Relaxed structures from a DFT study of CH3CH(CH3)NC(CH3)(O)NC(CH3)CH3 adsorbed on Co(0001)

They can include metastable forms and reference structures, such as a clean host or a free molecule. Learned potentials proposed many of the starting structures, and made any amorphous part.

A slab (C8Co100H16N2O, net moment 163.6 μB), relaxed in rev-vdW-DF2 with the first 50 atoms held:
127
Lattice="12.3913 0 0 -6.1956 10.7311 0 0 0 25" pbc="T T F"
Co 0 1.431 6
Co 2.478 1.431 6
Co 4.956 1.431 6
Co 7.435 1.431 6
Co 9.913 1.431 6
Co -1.239 3.577 6
Co 1.239 3.577 6
Co 3.717 3.577 6
Co 6.196 3.577 6
Co 8.674 3.577 6
Co -2.478 5.723 6
Co 0 5.723 6
Co 2.478 5.723 6
Co 4.957 5.723 6
Co 7.435 5.723 6
Co -3.717 7.87 6
Co -1.239 7.87 6
Co 1.239 7.87 6
Co 3.717 7.87 6
Co 6.196 7.87 6
Co -4.957 10.016 6
Co -2.478 10.016 6
Co 0 10.016 6
Co 2.478 10.016 6
Co 4.957 10.016 6
Co 1.239 0.715 8.001
Co 3.717 0.715 8.001
Co 6.196 0.715 8.001
Co 8.674 0.715 8.001
Co 11.152 0.715 8.001
Co 0 2.862 8.001
Co 2.478 2.862 8.001
Co 4.957 2.862 8.001
Co 7.435 2.862 8.001
Co 9.913 2.862 8.001
Co -1.239 5.008 8.001
Co 1.239 5.008 8.001
Co 3.717 5.008 8.001
Co 6.196 5.008 8.001
Co 8.674 5.008 8.001
Co -2.478 7.154 8.001
Co 0 7.154 8.001
Co 2.478 7.154 8.001
Co 4.957 7.154 8.001
Co 7.435 7.154 8.001
Co -3.717 9.3 8.001
Co -1.239 9.3 8.001
Co 1.239 9.3 8.001
Co 3.717 9.3 8.001
Co 6.196 9.3 8.001
Co -0.002 1.428 10.047
Co 2.474 1.421 10.034
Co 4.951 1.435 10.036
Co 7.434 1.438 10.029
Co 9.92 1.437 10.033
Co -1.234 3.586 10.024
Co 1.236 3.572 10.015
Co 3.716 3.581 10.031
Co 6.195 3.58 10.041
Co 8.676 3.582 10.036
Co 2.473 5.744 10.05
Co 4.955 5.728 10.041
Co 7.433 5.726 10.035
Co -3.71 7.864 10.039
Co 6.185 7.871 10.04
Co -4.964 10.011 10.042
Co -2.486 10.01 10.026
Co -0.006 10.016 10.024
Co 2.479 10.016 10.027
Co 4.954 10.01 10.041
Co -2.475 5.737 10.054
Co 0.014 5.74 10.083
Co -1.233 7.849 10.07
Co 1.232 7.859 10.107
Co 3.69 7.856 10.067
Co 2.508 2.815 11.95
Co 1.239 0.697 11.985
Co 3.721 0.711 11.975
Co 6.191 0.745 11.959
Co 11.146 0.711 11.982
Co 8.687 0.752 11.951
Co -0.009 2.837 11.976
Co 4.963 2.865 11.983
Co 7.435 2.865 11.979
Co 9.919 2.873 11.965
Co 1.307 4.902 11.958
Co -1.249 5.014 11.991
Co 3.749 5.007 11.968
Co 6.194 5.014 11.977
Co 8.655 5.003 11.969
Co 4.937 7.156 11.989
Co 7.42 7.162 11.967
Co -3.724 9.3 11.969
Co -1.249 9.336 11.953
Co 3.714 9.297 11.964
Co 6.186 9.294 11.987
Co 1.237 9.372 11.96
Co -2.502 7.176 12.082
Co 2.432 7.118 12.158
Co 0 7.261 12.262
N -0.894 6.085 13.547
O 1.039 4.729 13.804
N 1.213 7.089 13.849
C -2.074 6.752 14.039
H 2.54 9.702 14.059
H 9.166 4.88 14.161
H 0.749 9.807 14.227
C 0.463 5.843 14.307
H -1.145 8.703 14.433
C -3.082 5.83 14.715
C 1.678 9.439 14.704
H 8.335 6.328 14.823
H 3.771 7.712 14.788
C -1.923 8.041 14.842
H -2.875 8.593 14.832
C 1.624 7.952 14.992
C 2.985 7.473 15.524
H 1.807 10.01 15.638
H -2.728 5.55 15.727
H 3.003 6.388 15.687
H -0.365 4.662 15.846
C 0.206 5.599 15.793
H 0.876 7.824 15.79
H -1.685 7.835 15.905
H 1.157 5.441 16.317
H -0.361 6.386 16.301
H 3.223 7.981 16.472

A slab (C8Co100H16N2O, net moment 165.9 μB), relaxed in rev-vdW-DF2 with the first 50 atoms held:
127
Lattice="12.3913 0 0 -6.1956 10.7311 0 0 0 25" pbc="T T F"
Co 0 1.431 6
Co 2.478 1.431 6
Co 4.956 1.431 6
Co 7.435 1.431 6
Co 9.913 1.431 6
Co -1.239 3.577 6
Co 1.239 3.577 6
Co 3.717 3.577 6
Co 6.196 3.577 6
Co 8.674 3.577 6
Co -2.478 5.723 6
Co 0 5.723 6
Co 2.478 5.723 6
Co 4.957 5.723 6
Co 7.435 5.723 6
Co -3.717 7.87 6
Co -1.239 7.87 6
Co 1.239 7.87 6
Co 3.717 7.87 6
Co 6.196 7.87 6
Co -4.957 10.016 6
Co -2.478 10.016 6
Co 0 10.016 6
Co 2.478 10.016 6
Co 4.957 10.016 6
Co 1.239 0.715 8.001
Co 3.717 0.715 8.001
Co 6.196 0.715 8.001
Co 8.674 0.715 8.001
Co 11.152 0.715 8.001
Co 0 2.862 8.001
Co 2.478 2.862 8.001
Co 4.957 2.862 8.001
Co 7.435 2.862 8.001
Co 9.913 2.862 8.001
Co -1.239 5.008 8.001
Co 1.239 5.008 8.001
Co 3.717 5.008 8.001
Co 6.196 5.008 8.001
Co 8.674 5.008 8.001
Co -2.478 7.154 8.001
Co 0 7.154 8.001
Co 2.478 7.154 8.001
Co 4.957 7.154 8.001
Co 7.435 7.154 8.001
Co -3.717 9.3 8.001
Co -1.239 9.3 8.001
Co 1.239 9.3 8.001
Co 3.717 9.3 8.001
Co 6.196 9.3 8.001
Co -0.008 1.434 10.04
Co 2.479 1.425 10.037
Co 4.958 1.43 10.043
Co 7.435 1.43 10.043
Co 9.914 1.438 10.045
Co 1.238 3.573 10.027
Co 3.722 3.575 10.038
Co 6.198 3.577 10.046
Co 8.675 3.578 10.043
Co 2.482 5.727 10.03
Co 4.961 5.727 10.04
Co 7.439 5.721 10.034
Co -3.725 7.875 10.015
Co 3.713 7.877 10.04
Co 6.187 7.876 10.034
Co -4.967 10.024 10.035
Co 2.477 10.02 10.039
Co 4.95 10.022 10.046
Co -1.241 3.602 10.063
Co -2.461 5.719 10.062
Co -0.014 5.733 10.097
Co -1.23 7.867 10.078
Co 1.224 7.866 10.058
Co -2.469 10.008 10.054
Co -0.008 10.011 10.058
Co 1.291 4.966 11.95
Co 1.234 0.727 11.982
Co 3.72 0.718 11.98
Co 6.199 0.72 11.985
Co 8.675 0.725 11.988
Co 11.143 0.721 11.991
Co -0.002 2.841 11.964
Co 2.496 2.842 11.965
Co 4.962 2.857 11.99
Co 7.436 2.859 11.989
Co 9.918 2.876 11.989
Co 3.744 5.002 11.969
Co 6.199 5.007 11.988
Co 8.664 4.995 11.983
Co -2.594 7.147 11.965
Co 2.506 7.157 11.971
Co 4.955 7.156 11.986
Co 7.398 7.15 11.953
Co -3.774 9.334 11.951
Co 1.269 9.313 11.979
Co 3.715 9.304 11.988
Co 6.175 9.304 11.981
Co -1.239 5.02 12.15
Co 0.073 7.13 12.143
Co -1.227 9.343 12.063
O -1.602 7.896 13.421
N -0.357 6.011 13.747
H 1.033 4.459 13.776
C 0.576 5.163 14.539
C -1.223 6.972 14.478
H 2.171 6.667 14.561
H -4.802 8.382 14.777
H -3.106 8.922 14.886
H -0.929 3.658 14.996
N -2.366 6.262 15.01
H 6.996 5.905 15.143
C 1.78 5.854 15.196
H 0.4 8.231 15.178
H 2.585 5.111 15.312
C -3.857 8.267 15.338
C -3.47 6.809 15.366
C -0.13 4.213 15.509
C -0.529 7.793 15.565
H 0.604 3.498 15.911
C 7.836 5.892 15.861
H -1.202 8.606 15.866
H 8.207 4.864 15.95
H 1.553 6.257 16.191
H -0.585 4.758 16.347
H -0.317 7.179 16.448
H -4.068 8.602 16.367
H 7.435 6.238 16.826

A slab (C8Co100H16N2O, net moment 163.6 μB), relaxed in rev-vdW-DF2 with the first 50 atoms held:
127
Lattice="12.3913 0 0 -6.1956 10.7311 0 0 0 25" pbc="T T F"
Co 0 1.431 6
Co 2.478 1.431 6
Co 4.956 1.431 6
Co 7.435 1.431 6
Co 9.913 1.431 6
Co -1.239 3.577 6
Co 1.239 3.577 6
Co 3.717 3.577 6
Co 6.196 3.577 6
Co 8.674 3.577 6
Co -2.478 5.723 6
Co 0 5.723 6
Co 2.478 5.723 6
Co 4.957 5.723 6
Co 7.435 5.723 6
Co -3.717 7.87 6
Co -1.239 7.87 6
Co 1.239 7.87 6
Co 3.717 7.87 6
Co 6.196 7.87 6
Co -4.957 10.016 6
Co -2.478 10.016 6
Co 0 10.016 6
Co 2.478 10.016 6
Co 4.957 10.016 6
Co 1.239 0.715 8.001
Co 3.717 0.715 8.001
Co 6.196 0.715 8.001
Co 8.674 0.715 8.001
Co 11.152 0.715 8.001
Co 0 2.862 8.001
Co 2.478 2.862 8.001
Co 4.957 2.862 8.001
Co 7.435 2.862 8.001
Co 9.913 2.862 8.001
Co -1.239 5.008 8.001
Co 1.239 5.008 8.001
Co 3.717 5.008 8.001
Co 6.196 5.008 8.001
Co 8.674 5.008 8.001
Co -2.478 7.154 8.001
Co 0 7.154 8.001
Co 2.478 7.154 8.001
Co 4.957 7.154 8.001
Co 7.435 7.154 8.001
Co -3.717 9.3 8.001
Co -1.239 9.3 8.001
Co 1.239 9.3 8.001
Co 3.717 9.3 8.001
Co 6.196 9.3 8.001
Co 7.434 1.436 10.041
Co 9.911 1.434 10.035
Co 4.952 1.451 10.05
Co -1.232 3.571 10.039
Co 8.663 3.579 10.04
Co -2.486 5.719 10.042
Co -0.007 5.717 10.026
Co 2.472 5.723 10.024
Co 4.957 5.724 10.027
Co 7.432 5.717 10.041
Co -3.719 7.867 10.047
Co -1.244 7.859 10.035
Co 1.233 7.873 10.036
Co 3.717 7.877 10.029
Co 6.202 7.876 10.033
Co -4.951 10.025 10.025
Co -2.481 10.01 10.015
Co -0.001 10.02 10.031
Co 2.477 10.019 10.041
Co 4.958 10.02 10.036
Co 0.003 1.445 10.054
Co 2.493 1.448 10.083
Co 1.245 3.557 10.07
Co 3.711 3.567 10.107
Co 6.169 3.563 10.067
Co -1.209 9.253 11.95
Co 3.785 0.609 11.958
Co 1.229 0.722 11.991
Co 6.227 0.714 11.968
Co 8.672 0.721 11.977
Co 11.134 0.711 11.969
Co 7.415 2.863 11.989
Co 9.898 2.87 11.967
Co -1.246 5.008 11.969
Co 1.229 5.043 11.953
Co 6.191 5.004 11.965
Co 8.664 5.002 11.988
Co 3.715 5.079 11.96
Co -2.479 7.135 11.985
Co 0.004 7.149 11.975
Co 7.428 7.149 11.982
Co 2.474 7.184 11.959
Co 4.969 7.191 11.951
Co -3.726 9.276 11.977
Co 1.246 9.304 11.983
Co 3.717 9.303 11.979
Co 6.202 9.312 11.965
Co -0.023 2.883 12.082
Co 4.91 2.825 12.158
Co 2.479 2.968 12.262
N 1.586 1.792 13.547
O 3.516 0.433 13.804
N 3.694 2.794 13.848
C 0.407 2.461 14.039
H 5.057 5.4 14.079
H 11.644 0.59 14.161
H 3.261 5.512 14.199
C 2.942 1.549 14.307
H 1.339 4.41 14.434
C -0.603 1.54 14.714
C 4.177 5.141 14.701
H 10.815 2.039 14.822
H 6.253 3.397 14.797
C 0.559 3.75 14.842
H -0.391 4.304 14.829
C 4.108 3.654 14.991
C 5.463 3.165 15.53
H 4.281 5.714 15.636
H -0.25 1.261 15.727
H 5.472 2.08 15.695
H 2.109 0.371 15.844
C 2.683 1.305 15.793
H 3.356 3.535 15.786
H 0.794 3.543 15.904
H 3.633 1.143 16.317
H 2.119 2.095 16.3
H 5.7 3.672 16.478

A slab (C8Co100H16N2O, net moment 165.3 μB), relaxed in rev-vdW-DF2 with the first 50 atoms held:
127
Lattice="12.3913 0 0 -6.1956 10.7311 0 0 0 25" pbc="T T F"
Co 0 1.431 6
Co 2.478 1.431 6
Co 4.956 1.431 6
Co 7.435 1.431 6
Co 9.913 1.431 6
Co -1.239 3.577 6
Co 1.239 3.577 6
Co 3.717 3.577 6
Co 6.196 3.577 6
Co 8.674 3.577 6
Co -2.478 5.723 6
Co 0 5.723 6
Co 2.478 5.723 6
Co 4.957 5.723 6
Co 7.435 5.723 6
Co -3.717 7.87 6
Co -1.239 7.87 6
Co 1.239 7.87 6
Co 3.717 7.87 6
Co 6.196 7.87 6
Co -4.957 10.016 6
Co -2.478 10.016 6
Co 0 10.016 6
Co 2.478 10.016 6
Co 4.957 10.016 6
Co 1.239 0.715 8.001
Co 3.717 0.715 8.001
Co 6.196 0.715 8.001
Co 8.674 0.715 8.001
Co 11.152 0.715 8.001
Co 0 2.862 8.001
Co 2.478 2.862 8.001
Co 4.957 2.862 8.001
Co 7.435 2.862 8.001
Co 9.913 2.862 8.001
Co -1.239 5.008 8.001
Co 1.239 5.008 8.001
Co 3.717 5.008 8.001
Co 6.196 5.008 8.001
Co 8.674 5.008 8.001
Co -2.478 7.154 8.001
Co 0 7.154 8.001
Co 2.478 7.154 8.001
Co 4.957 7.154 8.001
Co 7.435 7.154 8.001
Co -3.717 9.3 8.001
Co -1.239 9.3 8.001
Co 1.239 9.3 8.001
Co 3.717 9.3 8.001
Co 6.196 9.3 8.001
Co 4.955 1.435 10.042
Co 7.433 1.432 10.044
Co 9.911 1.435 10.04
Co 1.237 3.529 9.988
Co 6.192 3.577 10.04
Co 8.672 3.579 10.037
Co 7.433 5.726 10.037
Co -0.047 5.751 10.002
Co 2.522 5.75 9.988
Co -3.718 7.873 10.036
Co 6.189 7.871 10.035
Co -4.959 10.019 10.036
Co -2.48 10.018 10.039
Co 0 10.014 10.041
Co 2.472 10.017 10.038
Co 4.954 10.019 10.04
Co -0.007 1.436 10.058
Co 2.481 1.437 10.061
Co -1.236 3.591 10.075
Co 3.709 3.589 10.089
Co -2.477 5.722 10.06
Co 4.95 5.716 10.059
Co -1.232 7.868 10.062
Co 1.237 7.852 10.086
Co 3.7 7.868 10.071
Co 1.253 5.018 11.72
Co 1.236 0.686 11.981
Co 3.722 0.723 11.987
Co 6.195 0.718 11.987
Co 8.672 0.719 11.983
Co 11.146 0.728 11.986
Co 4.967 2.861 11.991
Co 7.434 2.86 11.983
Co 9.904 2.865 11.98
Co 6.196 4.994 11.974
Co 8.675 4.999 11.974
Co -2.512 7.175 11.982
Co 4.989 7.175 11.974
Co 7.432 7.153 11.966
Co -3.718 9.316 11.972
Co -1.228 9.306 11.974
Co 1.23 9.299 11.977
Co 3.709 9.321 11.97
Co 6.193 9.318 11.972
Co 2.511 2.846 12.078
Co -0.039 2.854 12.062
Co -1.223 5.027 12.094
Co 3.732 5.011 12.107
Co -0.015 7.124 12.118
Co 2.483 7.166 12.144
O 1.219 3.793 13.35
N 2.443 5.804 13.596
N -0.093 5.758 13.757
H 4.965 6.561 14.021
C 1.184 5.049 14.086
H -2.675 7.009 14.053
C 2.816 7.029 14.158
H -2.634 4.602 14.54
C 4.246 7.133 14.648
H -1.342 8.092 14.598
H 0.848 7.822 14.706
H 4.576 8.179 14.724
C -1.889 7.166 14.83
C -0.979 5.953 14.95
H 2.219 8.925 14.945
C 1.894 7.875 15.016
H -1.236 3.785 15.255
C -1.824 4.713 15.281
H 2.438 4.133 15.527
C 1.477 4.663 15.536
H 4.315 6.678 15.658
H -0.323 6.158 15.812
H -2.445 7.313 15.77
H 0.711 3.979 15.917
H 1.977 7.59 16.083
H 1.559 5.527 16.204
H -2.28 4.815 16.279
